Relaxed point defects in GaIn3N4 (I-42m)

Each is one defect in a periodic cell, named by the atoms that it adds and removes. Nearby atoms may have rearranged, and its site needn't be the most stable one. Unless it was free, the lattice is the bulk crystal's, which may come from another functional.

One interstitial Ga atom (Ga9In24N32, charge +3), loosely relaxed in r2SCAN:
65
Lattice="-9.7545 0 0 0 -9.7545 0 -4.8772 -4.8772 9.7068" pbc="T T T"
Ga -9.56 -4.879 -0.001
Ga -5.067 -4.875 0
Ga -9.701 -0.001 0
Ga -4.928 -0.001 0
N -8.627 -8.597 1.142
N -1.229 -5.956 1.085
N -3.645 -3.797 1.082
N -6.003 -1.158 1.142
N -3.789 -8.682 1.184
N -6.038 -6.027 1.156
N -8.593 -3.726 1.156
N -1.088 -1.072 1.184
In -7.314 -9.755 2.423
In -9.763 -7.321 2.435
In -4.887 -7.317 2.437
In -9.742 -2.437 2.437
In -4.866 -2.435 2.437
In -2.438 -9.755 2.486
In -7.315 -4.878 2.451
In -2.437 -4.878 2.726
N -8.439 -11.057 3.704
N -3.542 -11.101 3.714
N -6.189 -8.454 3.703
N -11.086 -8.412 3.714
N -8.474 -6.168 3.693
N -6.156 -3.588 3.693
N -3.622 -6.222 3.778
N -11.005 -3.534 3.777
In -9.781 -9.758 4.8
In -4.847 -9.753 4.799
Ga -7.326 -7.31 4.804
Ga -7.3 -2.448 4.805
Ga -12.177 -12.188 4.901
Ga -12.204 -7.327 4.901
In -9.726 -4.881 4.897
In -4.902 -4.876 4.897
N -6.127 -11.096 5.925
N -8.505 -8.411 5.924
N -11.032 -11.042 6.01
N -3.601 -8.466 6.01
N -11.068 -6.176 5.999
N -6.208 -6.218 5.988
N -3.565 -3.578 5.999
N -8.425 -3.535 5.988
In -7.315 -9.754 6.974
In -7.315 -4.877 7.216
In -9.744 -12.197 7.266
In -4.865 -12.196 7.265
In -12.192 -9.754 7.253
In -9.765 -7.313 7.264
In -4.886 -7.311 7.265
In -12.193 -4.878 7.28
N -5.961 -13.562 8.519
N -13.471 -10.906 8.547
N -10.913 -8.603 8.547
N -8.669 -5.945 8.517
N -10.878 -13.476 8.561
N -8.525 -10.833 8.622
N -6.103 -8.677 8.621
N -13.508 -6.033 8.56
In -7.316 -12.489 9.701
In -12.191 -12.214 9.703
Ga -7.314 -9.754 9.704
In -12.193 -7.296 9.703
In -7.314 -7.019 9.701

One interstitial Ga atom (Ga9In24N32, charge +1), loosely relaxed in r2SCAN:
65
Lattice="-9.7545 0 0 0 -9.7545 0 -4.8772 -4.8772 9.7068" pbc="T T T"
Ga -4.901 -9.731 0.008
Ga -0.007 -9.684 0.011
In -7.201 -7.433 0.015
Ga -4.948 -4.872 0.012
In -2.645 -2.226 0.165
Ga -0.96 -3.947 0.836
N -1.028 -5.96 1.016
N -8.677 -3.85 1.019
N -3.771 -8.591 1.145
N -6.042 -1.108 1.143
N -8.62 -8.581 1.152
N -6.052 -6.014 1.152
N -3.889 -3.734 1.198
N -1.144 -0.986 1.199
In -7.32 -9.717 2.433
In -9.748 -7.276 2.434
In -4.92 -7.315 2.434
In -7.355 -4.885 2.435
In -2.481 -9.662 2.494
In -4.97 -2.397 2.493
In -2.615 -4.802 2.603
In -9.828 -2.277 2.585
N -8.415 -11.027 3.739
N -3.589 -11.044 3.735
N -11.05 -8.388 3.734
N -6.201 -8.435 3.741
N -8.456 -6.178 3.748
N -3.615 -6.222 3.747
N -6.242 -3.584 3.734
N -11.065 -3.568 3.809
Ga -7.332 -12.198 4.883
Ga -2.458 -12.174 4.886
In -9.72 -9.687 4.856
In -4.9 -9.735 4.88
Ga -12.192 -7.304 4.886
Ga -7.323 -7.314 4.884
In -9.751 -4.883 4.899
In -4.951 -4.913 4.863
N -10.998 -11.05 5.927
N -3.584 -3.632 5.928
N -6.199 -11.057 5.997
N -8.431 -8.438 6.043
N -3.578 -8.437 5.999
N -11.065 -6.189 6.018
N -6.199 -6.205 6.045
N -8.445 -3.571 6.017
In -4.905 -12.29 7.168
In -12.092 -9.727 7.166
In -9.751 -12.179 7.265
In -7.32 -9.771 7.313
In -9.768 -7.316 7.296
In -4.863 -7.315 7.314
In -12.209 -4.88 7.266
In -7.316 -4.863 7.296
N -13.209 -11.175 8.29
N -10.844 -13.542 8.514
N -6.024 -13.461 8.57
N -8.661 -10.86 8.59
N -5.819 -8.817 8.556
N -10.925 -8.608 8.57
N -13.528 -5.972 8.59
N -8.659 -5.973 8.559
Ga -14.219 -10.152 9.364
In -7.345 -12.167 9.699
In -12.221 -7.289 9.699

One interstitial Ga atom (Ga9In24N32, charge +2, atomic moments summing to 0.8 μB), loosely relaxed in r2SCAN:
65
Lattice="-9.7545 0 0 0 -9.7545 0 -4.8772 -4.8772 9.7068" pbc="T T T"
Ga -9.752 -9.709 0.003
Ga -4.911 -9.722 0.001
In -7.217 -7.411 0.015
Ga -4.917 -4.88 0.002
In -2.649 -2.201 0.064
Ga -1.011 -3.929 0.9
N -8.628 -8.592 1.15
N -3.763 -8.602 1.142
N -1.056 -5.934 1.051
N -8.714 -3.821 1.058
N -6.028 -1.121 1.14
N -6.038 -5.999 1.152
N -3.778 -3.733 1.17
N -1.146 -1.071 1.177
In -7.305 -9.719 2.427
In -9.744 -7.288 2.441
In -4.926 -7.333 2.43
In -7.344 -4.883 2.443
In -2.474 -9.688 2.481
In -4.93 -2.404 2.475
In -2.627 -4.874 2.635
In -9.77 -2.269 2.604
N -3.583 -11.045 3.731
N -11.057 -8.403 3.726
N -6.199 -8.444 3.739
N -8.447 -6.183 3.738
N -11.058 -3.58 3.744
N -6.22 -3.573 3.721
N -8.396 -11.006 3.754
N -3.643 -6.249 3.77
Ga -7.312 -12.186 4.884
Ga -2.458 -12.172 4.87
In -9.722 -9.686 4.866
In -4.896 -9.741 4.878
Ga -12.203 -7.325 4.894
Ga -7.318 -7.319 4.88
In -9.744 -4.894 4.883
In -4.952 -4.907 4.876
N -11.003 -11.06 5.927
N -3.574 -3.623 5.931
N -6.191 -11.051 6.016
N -8.434 -8.434 6.043
N -3.584 -8.449 6.019
N -11.074 -6.186 5.999
N -6.202 -6.205 6.043
N -8.448 -3.563 5.991
In -4.898 -12.288 7.184
In -12.092 -9.739 7.179
In -9.749 -12.186 7.261
In -7.329 -9.765 7.315
In -9.785 -7.316 7.278
In -4.866 -7.306 7.315
In -12.205 -4.88 7.263
In -7.319 -4.848 7.271
N -13.254 -11.13 8.33
N -10.861 -13.525 8.522
N -8.688 -5.944 8.519
N -6.024 -13.476 8.578
N -8.653 -10.872 8.584
N -5.897 -8.738 8.627
N -10.914 -8.611 8.582
N -13.518 -5.98 8.585
Ga -14.256 -10.101 9.397
In -7.345 -12.177 9.695
In -12.214 -7.288 9.698

One interstitial In atom (Ga8In25N32, charge +3), loosely relaxed in r2SCAN:
65
Lattice="-9.7545 0 0 0 -9.7545 0 -4.8772 -4.8772 9.7068" pbc="T T T"
Ga -9.502 -4.878 0.002
In -2.437 -4.895 0.003
Ga -9.688 -0.002 0.001
Ga -4.94 -0.002 0
N -8.615 -8.613 1.147
N -3.746 -3.731 1.146
N -6.012 -1.145 1.148
N -3.797 -8.694 1.195
N -6.058 -6.037 1.161
N -1.12 -6.022 1.162
N -8.573 -3.71 1.164
N -1.083 -1.059 1.192
In -7.312 -9.755 2.433
In -4.893 -7.317 2.436
In -9.738 -2.431 2.437
In -2.438 -9.757 2.5
In -9.729 -7.357 2.468
In -7.315 -4.876 2.46
In -4.896 -2.405 2.465
In -2.436 -4.875 2.779
N -8.438 -11.056 3.713
N -3.549 -11.089 3.725
N -6.188 -8.452 3.71
N -11.08 -8.426 3.725
N -8.459 -6.172 3.702
N -6.167 -3.584 3.702
N -3.629 -6.234 3.785
N -10.997 -3.52 3.786
In -9.786 -9.769 4.811
In -4.843 -9.742 4.808
Ga -7.314 -7.301 4.808
Ga -7.309 -2.455 4.81
Ga -12.187 -12.178 4.898
Ga -12.194 -7.335 4.896
In -9.72 -4.89 4.887
In -4.908 -4.867 4.889
N -6.121 -11.104 5.918
N -8.512 -8.396 5.913
N -11.044 -11.046 6.004
N -3.588 -8.461 6.002
N -11.067 -6.174 5.987
N -6.2 -6.208 5.981
N -3.566 -3.578 5.99
N -8.43 -3.547 5.979
In -7.319 -9.75 6.927
In -9.775 -12.233 7.24
In -12.192 -9.753 7.243
In -4.857 -7.283 7.241
In -7.315 -4.879 7.202
In -4.86 -12.196 7.262
In -9.77 -7.307 7.261
In -12.193 -4.879 7.27
N -5.95 -13.577 8.506
N -13.452 -10.917 8.539
N -8.633 -10.886 8.54
N -10.935 -8.584 8.535
N -8.677 -5.932 8.509
N -10.889 -13.493 8.558
N -6.01 -8.616 8.554
N -13.499 -6.018 8.555
In -7.313 -12.554 9.7
In -12.191 -12.233 9.703
Ga -10.005 -9.747 9.703
In -12.193 -7.273 9.702
In -7.315 -6.977 9.699

One interstitial In atom (Ga8In25N32, charge +1), loosely relaxed in r2SCAN:
65
Lattice="-9.7545 0 0 0 -9.7545 0 -4.8772 -4.8772 9.7068" pbc="T T T"
Ga -9.693 -9.707 0.008
Ga -4.954 -9.695 0.017
In -2.434 -7.505 0.011
In -7.298 -7.389 0.029
In -7.307 -2.398 0.009
Ga -5.101 -4.911 0.059
In -2.523 -1.901 0.069
N -1.167 -5.963 1.107
N -8.584 -3.742 1.133
N -3.773 -8.655 1.188
N -8.631 -8.593 1.184
N -6.069 -6.082 1.193
N -6.015 -1.108 1.161
N -1.062 -0.994 1.233
N -3.872 -3.861 1.31
In -9.76 -2.46 2.411
In -7.33 -9.742 2.458
In -2.437 -9.693 2.53
In -9.749 -7.289 2.455
In -4.889 -7.325 2.472
In -7.316 -4.881 2.454
In -4.908 -2.383 2.495
In -2.461 -4.908 2.755
N -8.458 -11.076 3.694
N -3.538 -11.059 3.739
N -6.19 -8.458 3.748
N -11.056 -8.384 3.742
N -8.458 -6.158 3.73
N -6.187 -3.592 3.705
N -3.622 -6.255 3.827
N -11.011 -3.541 3.78
In -9.774 -9.758 4.801
Ga -7.318 -7.297 4.839
Ga -7.329 -2.469 4.793
Ga -12.174 -12.176 4.893
In -4.829 -9.726 4.856
Ga -12.174 -7.323 4.931
In -9.727 -4.875 4.918
In -4.909 -4.864 4.882
N -6.108 -11.157 5.87
N -8.484 -8.429 5.941
N -11.029 -11.038 5.999
N -3.553 -8.448 6.026
N -11.038 -6.185 6.03
N -6.199 -6.19 6.003
N -3.55 -3.588 5.98
N -8.442 -3.519 5.997
In -7.286 -9.823 6.932
In -7.305 -4.832 7.215
In -9.748 -12.17 7.28
In -4.847 -12.202 7.253
In -12.177 -9.754 7.263
In -9.739 -7.336 7.297
In -4.853 -7.275 7.27
In -12.174 -4.869 7.278
N -5.778 -8.89 8.322
N -5.97 -13.526 8.539
N -13.374 -11.001 8.528
N -8.722 -5.852 8.49
N -10.879 -13.463 8.551
N -8.566 -10.831 8.615
N -10.909 -8.61 8.582
N -13.49 -5.986 8.582
Ga -14.348 -9.837 9.655
In -7.264 -9.43 9.68

N in place of one Ga atom (Ga7In24N33, charge +2), loosely relaxed in r2SCAN:
64
Lattice="-9.7545 0 0 0 -9.7545 0 -4.8772 -4.8772 9.7068" pbc="T T T"
In -2.411 -7.353 0.04
Ga -4.884 -4.882 0.005
Ga -0.006 -4.881 0.005
In -7.355 -2.408 0.046
N -9.747 -0.009 0.006
Ga -4.883 -0.004 0.005
N -8.875 -8.87 0.903
N -0.899 -0.895 0.911
N -3.743 -8.632 1.133
N -6.051 -6.044 1.124
N -1.132 -6.021 1.133
N -8.64 -3.739 1.133
N -3.724 -3.716 1.127
N -6.025 -1.124 1.135
In -7.371 -9.803 2.395
In -2.399 -9.711 2.395
In -9.811 -7.369 2.394
In -4.893 -7.329 2.418
In -7.335 -4.889 2.419
In -2.436 -4.875 2.418
In -9.721 -2.395 2.392
In -4.878 -2.431 2.422
N -8.459 -11.064 3.741
N -3.533 -11.037 3.675
N -11.07 -8.452 3.746
N -6.236 -8.475 3.673
N -8.483 -6.236 3.673
N -3.576 -6.191 3.693
N -6.198 -3.571 3.692
N -11.046 -3.53 3.673
Ga -12.186 -12.183 4.849
Ga -7.339 -7.336 4.849
In -4.888 -4.881 4.816
In -9.764 -9.758 4.892
In -4.887 -9.758 4.856
Ga -2.465 -7.303 4.871
In -9.763 -4.881 4.853
Ga -7.309 -2.459 4.867
N -11.074 -11.065 6.021
N -6.168 -11.106 6.037
N -8.457 -8.448 6.021
N -3.614 -8.405 6.043
N -11.116 -6.155 6.041
N -6.19 -6.181 5.972
N -8.416 -3.601 6.037
N -3.587 -3.577 5.97
In -9.755 -12.206 7.292
In -4.846 -12.245 7.319
In -7.314 -9.765 7.293
In -12.215 -9.75 7.294
In -9.77 -7.306 7.293
In -4.935 -7.269 7.324
In -7.274 -4.921 7.321
In -12.249 -4.831 7.319
N -10.902 -13.515 8.581
N -13.521 -10.897 8.577
N -8.601 -10.92 8.587
N -10.927 -8.593 8.587
N -6.007 -8.618 8.582
N -8.623 -6 8.579
N -5.777 -13.741 8.801
N -13.76 -5.756 8.814
In -12.235 -12.228 9.663
In -7.294 -7.287 9.667

N in place of one Ga atom (Ga7In24N33, charge -2), loosely relaxed in r2SCAN:
64
Lattice="-9.7545 0 0 0 -9.7545 0 -4.8772 -4.8772 9.7068" pbc="T T T"
In -7.31 -7.277 0.029
Ga -4.88 -4.858 0.001
Ga -4.886 -0.013 0
In -7.295 -2.513 0.092
N -9.696 -0.562 0.073
N -0.863 -1.22 0.824
N -3.741 -8.64 1.128
N -1.16 -5.993 1.149
N -3.741 -3.719 1.133
N -6.028 -1.138 1.147
N -5.966 -5.963 1.158
N -8.619 -3.813 1.166
N -8.418 -8.382 1.355
In -2.312 -9.735 2.294
In -9.743 -7.264 2.445
In -4.873 -7.323 2.421
In -2.461 -4.879 2.422
In -4.86 -2.419 2.435
In -7.296 -9.699 2.453
In -7.302 -4.934 2.485
In -9.703 -2.511 2.456
N -3.482 -11.03 3.636
N -8.453 -11.053 3.688
N -11.077 -8.424 3.707
N -3.586 -6.172 3.718
N -11.087 -3.557 3.701
N -6.174 -3.564 3.715
N -6.136 -8.419 3.774
N -8.489 -6.129 3.813
In -4.82 -9.753 4.812
In -9.776 -9.748 4.825
Ga -7.321 -2.435 4.842
Ga -2.441 -12.178 4.852
Ga -7.331 -7.306 4.865
Ga -2.466 -7.299 4.858
In -9.829 -4.863 4.915
In -4.88 -4.874 4.885
N -6.169 -11.028 5.909
N -11.07 -11.049 5.989
N -8.482 -8.444 5.988
N -3.57 -8.434 6.015
N -6.205 -6.177 6.019
N -8.501 -3.536 5.959
N -3.579 -3.55 6.006
N -11.172 -6.153 6.071
In -7.365 -9.823 7.213
In -9.791 -12.203 7.287
In -4.913 -12.165 7.281
In -12.197 -9.756 7.283
In -4.964 -7.387 7.262
In -9.789 -7.292 7.265
In -7.344 -4.828 7.271
In -12.348 -4.866 7.411
N -6.165 -13.344 8.423
N -6.05 -8.727 8.521
N -10.916 -13.52 8.581
N -13.494 -10.871 8.562
N -8.682 -10.864 8.553
N -10.903 -8.603 8.565
N -8.628 -6.018 8.563
N -13.824 -6.107 8.865
In -7.333 -7.389 9.61
In -7.325 -12.174 9.674
Ga -4.892 -9.793 9.703

N in place of one Ga atom (Ga7In24N33, charge -1, atomic moments summing to 0.7 μB), loosely relaxed in r2SCAN:
64
Lattice="-9.7545 0 0 0 -9.7545 0 -4.8772 -4.8772 9.7068" pbc="T T T"
In -7.322 -7.287 0.032
Ga -0.011 -4.917 0
Ga -4.885 -0.018 0
In -7.296 -2.518 0.094
N -9.666 -0.536 0.099
N -0.833 -1.184 0.872
N -3.74 -8.636 1.12
N -1.161 -5.999 1.149
N -3.741 -3.721 1.129
N -5.972 -5.977 1.155
N -8.613 -3.821 1.171
N -6.024 -1.143 1.152
N -8.46 -8.442 1.311
In -2.334 -9.723 2.306
In -7.303 -9.714 2.447
In -9.745 -7.28 2.43
In -4.87 -7.323 2.418
In -2.459 -4.876 2.415
In -4.857 -2.428 2.433
In -7.3 -4.938 2.482
In -9.7 -2.517 2.456
N -3.485 -11.033 3.636
N -8.459 -11.056 3.694
N -11.077 -8.431 3.705
N -3.582 -6.172 3.715
N -11.088 -3.563 3.703
N -6.176 -3.564 3.715
N -6.148 -8.421 3.753
N -8.489 -6.15 3.798
In -9.776 -9.753 4.832
In -4.83 -9.746 4.812
Ga -7.324 -2.435 4.844
Ga -2.438 -12.181 4.852
Ga -7.328 -7.313 4.866
Ga -2.47 -7.304 4.861
In -9.826 -4.874 4.903
In -4.884 -4.879 4.876
N -6.174 -11.022 5.909
N -11.076 -11.047 5.992
N -8.486 -8.445 5.988
N -3.579 -8.432 6.015
N -6.204 -6.178 6.013
N -8.509 -3.543 5.952
N -3.59 -3.55 6.002
N -11.171 -6.156 6.074
In -7.354 -9.806 7.225
In -9.786 -12.201 7.283
In -4.924 -12.162 7.282
In -12.205 -9.752 7.286
In -4.95 -7.362 7.281
In -9.787 -7.3 7.272
In -7.346 -4.828 7.267
In -12.33 -4.844 7.395
N -6.178 -13.338 8.414
N -8.684 -10.859 8.546
N -6.04 -8.707 8.534
N -10.916 -13.519 8.585
N -13.496 -10.877 8.56
N -10.906 -8.604 8.567
N -8.631 -6.019 8.559
N -13.775 -6.064 8.887
In -7.319 -7.365 9.628
In -7.326 -12.168 9.661
Ga -9.759 -9.74 9.705

N in place of one In atom (Ga8In23N33, charge +2), loosely relaxed in r2SCAN:
64
Lattice="-9.7545 0 0 0 -9.7545 0 -4.8772 -4.8772 9.7068" pbc="T T T"
Ga -4.886 -9.743 0.032
Ga -4.836 -4.886 0
In -2.458 -2.436 0.036
In -2.376 -7.388 0.059
N -5.994 -6.01 1.139
N -8.616 -3.696 1.101
N -1.148 -1.09 1.149
N -3.735 -8.626 1.158
N -3.701 -3.798 1.177
N -6.081 -1.056 1.187
N -8.894 -8.063 1.395
N -0.721 -6.277 1.356
N -9.416 -6.942 1.99
In -7.315 -4.848 2.325
In -4.855 -7.313 2.423
In -9.755 -2.407 2.406
In -4.903 -2.444 2.428
In -2.419 -9.707 2.494
In -7.402 -9.635 2.468
In -2.383 -4.948 2.473
N -8.825 -6.401 3.089
N -3.593 -11.099 3.705
N -8.469 -11.024 3.688
N -6.149 -8.453 3.71
N -3.567 -6.198 3.721
N -11.063 -3.555 3.663
N -6.245 -3.621 3.691
N -11.141 -8.485 3.806
In -9.847 -4.947 4.743
In -9.802 -9.712 4.81
In -4.89 -4.891 4.826
Ga -7.355 -2.444 4.814
Ga -2.438 -2.441 4.847
In -4.847 -9.786 4.863
Ga -7.214 -7.5 4.945
Ga -2.445 -7.367 4.862
N -8.51 -3.648 5.887
N -11.047 -11.093 6.009
N -6.216 -11.08 5.964
N -8.455 -8.468 6.012
N -11.061 -6.19 5.992
N -6.231 -6.189 5.965
N -3.586 -3.59 5.964
N -3.633 -8.427 6.054
In -4.878 -12.194 7.227
In -12.158 -9.732 7.238
In -7.388 -4.89 7.237
In -9.738 -12.228 7.264
In -7.313 -9.799 7.297
In -9.754 -7.308 7.286
In -4.91 -7.303 7.329
In -12.199 -4.864 7.258
N -6.048 -13.486 8.495
N -13.494 -10.883 8.518
N -10.916 -13.506 8.596
N -8.567 -10.945 8.62
N -6.032 -8.661 8.629
N -10.87 -8.621 8.587
N -8.638 -6.006 8.597
N -13.528 -5.926 8.609
In -12.147 -12.104 9.639
Ga -5.047 -4.878 9.639
Ga -14.516 -9.715 9.65
In -12.174 -7.257 9.688

N in place of one In atom (Ga8In23N33, charge -2), loosely relaxed in r2SCAN:
64
Lattice="-9.7545 0 0 0 -9.7545 0 -4.8772 -4.8772 9.7068" pbc="T T T"
Ga -9.753 -9.748 0
Ga -4.925 -9.725 0.049
In -7.354 -7.288 0.018
N -3.763 -8.585 1.128
N -6.026 -5.982 1.13
N -1.071 -6.006 1.084
N -8.625 -3.687 1.134
N -3.774 -3.737 1.118
N -1.171 -1.117 1.109
N -8.645 -8.613 1.16
N -6.111 -1.078 1.208
In -2.461 -4.941 2.336
In -2.405 -9.685 2.445
In -4.916 -7.314 2.42
In -7.325 -4.841 2.406
In -9.837 -2.425 2.403
In -4.891 -2.397 2.389
In -9.775 -7.33 2.496
In -7.487 -9.753 2.579
N -11.082 -3.669 3.622
N -3.56 -11.053 3.676
N -6.208 -8.451 3.724
N -11.131 -8.368 3.682
N -8.414 -6.141 3.693
N -3.633 -6.135 3.683
N -6.228 -3.492 3.697
N -8.865 -11.18 4.152
Ga -2.397 -2.47 4.698
In -4.882 -9.764 4.836
Ga -2.456 -7.291 4.795
In -9.764 -4.901 4.832
In -4.842 -4.775 4.829
Ga -7.274 -7.234 4.874
Ga -7.306 -2.51 4.975
N -9.474 -10.714 5.274
N -10.731 -11.125 5.665
N -6.199 -11.056 5.999
N -3.556 -8.464 5.958
N -11.114 -6.141 5.974
N -6.076 -6.09 5.971
N -8.442 -3.667 6.047
N -3.509 -3.458 5.974
N -8.3 -8.192 6.098
In -12.035 -9.746 7.11
In -7.421 -9.708 7.179
In -9.762 -7.278 7.218
In -4.859 -12.138 7.289
In -4.87 -7.335 7.252
In -7.291 -4.955 7.327
In -12.219 -4.85 7.263
In -9.682 -12.273 7.354
N -5.986 -13.484 8.548
N -13.404 -10.815 8.483
N -10.882 -8.607 8.525
N -6.018 -8.629 8.535
N -13.513 -5.993 8.543
N -10.936 -13.482 8.585
N -8.62 -10.876 8.561
N -8.689 -5.977 8.619
In -7.29 -12.186 9.699
Ga -14.602 -9.718 9.653
Ga -9.772 -9.745 9.68
In -12.194 -7.284 9.675
In -7.342 -7.322 9.662

N in place of one In atom (Ga8In23N33, charge +3, atomic moments summing to 0.7 μB), loosely relaxed in r2SCAN:
64
Lattice="-9.7545 0 0 0 -9.7545 0 -4.8772 -4.8772 9.7068" pbc="T T T"
Ga -4.881 -9.74 0.017
In -2.374 -7.374 0.03
In -2.448 -2.434 0.018
N -3.731 -8.609 1.143
N -6 -6.008 1.141
N -8.619 -3.707 1.113
N -1.132 -1.089 1.143
N -3.696 -3.787 1.17
N -6.069 -1.056 1.177
N -8.905 -8.106 1.404
N -0.725 -6.298 1.38
N -9.433 -6.986 2.017
In -7.314 -4.85 2.331
In -2.467 -9.764 2.42
In -4.854 -7.306 2.415
In -9.752 -2.411 2.405
In -4.901 -2.443 2.421
In -7.386 -9.642 2.455
In -2.377 -4.926 2.464
N -8.838 -6.452 3.134
N -3.587 -11.074 3.712
N -8.455 -11.032 3.676
N -6.151 -8.444 3.692
N -3.554 -6.192 3.707
N -6.235 -3.617 3.686
N -11.061 -3.545 3.665
N -11.222 -8.594 3.902
In -9.838 -4.931 4.745
In -4.888 -4.885 4.821
Ga -7.344 -2.447 4.812
Ga -2.44 -2.446 4.845
In -9.733 -9.788 4.875
In -4.875 -9.772 4.859
Ga -7.251 -7.478 4.897
Ga -2.49 -7.29 4.916
N -6.234 -6.191 5.944
N -8.504 -3.641 5.89
N -11.057 -11.082 6.009
N -6.218 -11.073 5.959
N -8.462 -8.459 6.006
N -3.62 -8.43 6.04
N -11.052 -6.181 5.993
N -3.582 -3.589 5.957
In -4.88 -12.191 7.213
In -7.373 -4.887 7.238
In -9.731 -12.226 7.271
In -7.305 -9.786 7.292
In -12.165 -9.731 7.261
In -9.752 -7.305 7.295
In -4.913 -7.288 7.324
In -12.198 -4.853 7.263
N -6.039 -13.477 8.489
N -13.497 -10.897 8.521
N -10.912 -13.499 8.59
N -8.57 -10.928 8.611
N -6.019 -8.658 8.618
N -10.876 -8.615 8.588
N -8.63 -6.002 8.59
N -13.525 -5.919 8.613
In -12.143 -12.103 9.639
Ga -5.019 -14.589 9.661
Ga -9.721 -9.755 9.704
Ga -14.513 -9.72 9.651
In -12.179 -7.261 9.691

N in place of one In atom (Ga8In23N33, charge +1, atomic moments summing to 0.8 μB), loosely relaxed in r2SCAN:
64
Lattice="-9.7545 0 0 0 -9.7545 0 -4.8772 -4.8772 9.7068" pbc="T T T"
Ga -4.881 -9.735 0.025
Ga -0.117 -9.672 0.021
In -2.436 -2.429 0.037
In -2.364 -7.362 0.074
N -5.98 -5.998 1.119
N -8.608 -3.69 1.098
N -3.734 -8.621 1.155
N -3.683 -3.794 1.173
N -6.072 -1.059 1.177
N -1.143 -1.084 1.162
N -8.849 -8.13 1.364
N -0.713 -6.264 1.353
N -9.477 -7.042 2.079
In -7.336 -4.881 2.329
In -7.415 -9.643 2.449
In -4.866 -7.308 2.413
In -9.756 -2.418 2.409
In -4.896 -2.448 2.422
In -2.425 -9.707 2.498
In -2.363 -4.976 2.458
N -8.759 -6.411 3.138
N -3.597 -11.09 3.713
N -8.472 -11.031 3.692
N -6.167 -8.45 3.695
N -3.575 -6.198 3.721
N -11.061 -3.574 3.67
N -6.243 -3.618 3.672
N -11.13 -8.462 3.787
In -9.822 -4.992 4.721
In -9.812 -9.716 4.809
In -4.902 -4.89 4.817
Ga -7.355 -2.453 4.807
Ga -2.44 -2.452 4.844
In -4.87 -9.769 4.858
Ga -7.307 -7.45 4.85
Ga -2.455 -7.36 4.867
N -6.26 -6.192 5.939
N -8.506 -3.658 5.886
N -11.052 -11.092 6.005
N -6.219 -11.081 5.96
N -8.464 -8.465 5.997
N -11.073 -6.19 6.001
N -3.594 -3.592 5.961
N -3.64 -8.421 6.055
In -4.879 -12.188 7.231
In -12.167 -9.732 7.243
In -9.732 -12.228 7.26
In -7.309 -9.779 7.284
In -9.749 -7.304 7.284
In -4.927 -7.287 7.33
In -12.2 -4.855 7.266
In -7.368 -4.879 7.25
N -6.038 -13.475 8.517
N -13.483 -10.883 8.51
N -10.906 -13.494 8.589
N -8.56 -10.935 8.604
N -6.02 -8.668 8.631
N -10.869 -8.614 8.581
N -8.629 -6.005 8.596
N -13.538 -5.904 8.622
In -12.169 -12.121 9.672
Ga -14.518 -9.754 9.687
Ga -9.707 -9.758 9.702
In -12.184 -7.256 9.687

N in place of one In atom (Ga8In23N33, charge -1, atomic moments summing to 0.7 μB), loosely relaxed in r2SCAN:
64
Lattice="-9.7545 0 0 0 -9.7545 0 -4.8772 -4.8772 9.7068" pbc="T T T"
Ga -0.002 -9.752 0
In -7.351 -7.293 0.02
Ga -4.931 -9.726 0.054
N -3.766 -8.591 1.134
N -6.03 -5.987 1.134
N -1.076 -6.007 1.08
N -8.625 -3.686 1.135
N -3.775 -3.737 1.121
N -1.171 -1.122 1.109
N -8.649 -8.616 1.166
N -6.127 -1.079 1.222
In -2.46 -4.941 2.343
In -2.402 -9.691 2.447
In -4.911 -7.312 2.427
In -7.326 -4.839 2.41
In -9.843 -2.435 2.407
In -4.891 -2.401 2.391
In -9.779 -7.323 2.496
In -7.48 -9.732 2.586
N -11.08 -3.673 3.631
N -3.563 -11.056 3.672
N -6.202 -8.453 3.733
N -11.135 -8.362 3.675
N -8.412 -6.146 3.693
N -3.634 -6.134 3.692
N -6.228 -3.492 3.697
N -8.836 -11.14 4.103
Ga -2.391 -2.463 4.697
In -4.877 -9.772 4.84
Ga -2.454 -7.293 4.8
In -9.762 -4.906 4.837
In -4.844 -4.772 4.836
Ga -7.278 -7.238 4.878
Ga -7.313 -2.509 4.969
N -9.45 -10.702 5.247
N -10.716 -11.101 5.644
N -6.2 -11.058 5.997
N -3.555 -8.47 5.96
N -11.113 -6.144 5.98
N -6.083 -6.091 5.977
N -8.446 -3.663 6.046
N -3.504 -3.45 5.974
N -8.322 -8.218 6.077
In -12.029 -9.743 7.115
In -7.419 -9.71 7.181
In -9.757 -7.284 7.217
In -9.691 -12.263 7.341
In -4.863 -12.141 7.286
In -4.869 -7.333 7.252
In -7.298 -4.95 7.329
In -12.217 -4.845 7.26
N -13.401 -10.822 8.48
N -10.879 -8.608 8.53
N -6.016 -8.63 8.533
N -13.509 -5.991 8.543
N -10.935 -13.48 8.584
N -5.987 -13.485 8.551
N -8.624 -10.879 8.561
N -8.693 -5.981 8.624
In -7.298 -12.19 9.7
Ga -9.77 -9.75 9.686
Ga -14.601 -9.719 9.652
In -12.196 -7.288 9.673
In -7.341 -7.327 9.662
